Relaxed surfaces of Ru2Pt (R-3m)

Miller indices refer to the conventional cell with roughly a = 2.7 Å, c = 39.5 Å. A slab's termination, or an adsorbate's site, needn't be the most stable one. Unless it was free, the lattice is the bulk crystal's, which may come from another functional.

A (0001) slab (2 Pt and 4 Ru atoms), relaxed in RPBE:
6
Lattice="2.7584 0 0 -1.3792 2.3888 0 0 0 25.3097" pbc="T T F"
Pt 0 0 7.201
Ru 1.379 0.796 9.489
Ru 0 0 11.576
Ru 1.379 0.796 13.733
Ru 0 0 15.821
Pt 1.379 0.796 18.109

A (0001) slab with CO added as an adsorbate (1 C, 1 O, 8 Pt and 16 Ru atoms), relaxed in RPBE with the first 16 atoms held:
26
Lattice="5.5167 0 0 -2.7584 4.7776 0 0 0 25.3097" pbc="T T F"
Pt 0 0 5.951
Pt 2.758 0 5.951
Pt -1.379 2.389 5.951
Pt 1.379 2.389 5.951
Ru 1.379 0.796 8.239
Ru 4.138 0.796 8.239
Ru 0 3.185 8.239
Ru 2.758 3.185 8.239
Ru 0 0 10.326
Ru 2.758 0 10.326
Ru -1.379 2.389 10.326
Ru 1.379 2.389 10.326
Ru 1.379 0.796 12.483
Ru 4.138 0.796 12.483
Ru 0 3.185 12.483
Ru 2.758 3.185 12.483
Ru -1.379 2.389 14.551
Ru 1.379 2.402 14.586
Ru 0.012 4.771 14.585
Ru 2.746 4.771 14.585
Pt 4.137 0.798 16.825
Pt -0.001 3.186 16.825
Pt 2.759 3.186 16.825
Pt 1.379 0.798 17.045
C 1.378 0.799 18.923
O 1.378 0.802 20.078

A (0001) slab with CO added as an adsorbate (1 C, 1 O, 8 Pt and 16 Ru atoms), relaxed in RPBE with the first 16 atoms held:
26
Lattice="5.5167 0 0 -2.7584 4.7776 0 0 0 25.3097" pbc="T T F"
Pt 0 0 5.951
Pt 2.758 0 5.951
Pt -1.379 2.389 5.951
Pt 1.379 2.389 5.951
Ru 1.379 0.796 8.239
Ru 4.138 0.796 8.239
Ru 0 3.185 8.239
Ru 2.758 3.185 8.239
Ru 0 0 10.326
Ru 2.758 0 10.326
Ru -1.379 2.389 10.326
Ru 1.379 2.389 10.326
Ru 1.379 0.796 12.483
Ru 4.138 0.796 12.483
Ru 0 3.185 12.483
Ru 2.758 3.185 12.483
Ru 0.001 0 14.555
Ru -1.377 2.389 14.574
Ru 1.38 2.389 14.575
Ru 0.001 4.775 14.575
Pt 0.003 3.18 16.817
Pt 1.4 0.802 16.934
Pt 4.124 0.802 16.933
Pt 2.761 3.163 16.933
C -2.753 4.775 18.327
O -2.756 4.773 19.516

A (0001) slab with CO added as an adsorbate (1 C, 1 O, 8 Pt and 16 Ru atoms), relaxed in RPBE with the first 16 atoms held:
26
Lattice="5.5167 0 0 -2.7584 4.7776 0 0 0 25.3097" pbc="T T F"
Pt 0 0 5.951
Pt 2.758 0 5.951
Pt -1.379 2.389 5.951
Pt 1.379 2.389 5.951
Ru 1.379 0.796 8.239
Ru 4.138 0.796 8.239
Ru 0 3.185 8.239
Ru 2.758 3.185 8.239
Ru 0 0 10.326
Ru 2.758 0 10.326
Ru -1.379 2.389 10.326
Ru 1.379 2.389 10.326
Ru 1.379 0.796 12.483
Ru 4.138 0.796 12.483
Ru 0 3.185 12.483
Ru 2.758 3.185 12.483
Ru 2.769 0.006 14.555
Ru 1.379 2.389 14.594
Ru 4.131 2.381 14.564
Ru 2.749 4.776 14.564
Pt 4.157 0.808 16.84
Pt 2.724 3.165 16.823
Pt 1.371 0.789 16.964
Pt -0.011 3.181 16.964
C -0.675 4.388 18.494
O -0.651 4.402 19.669
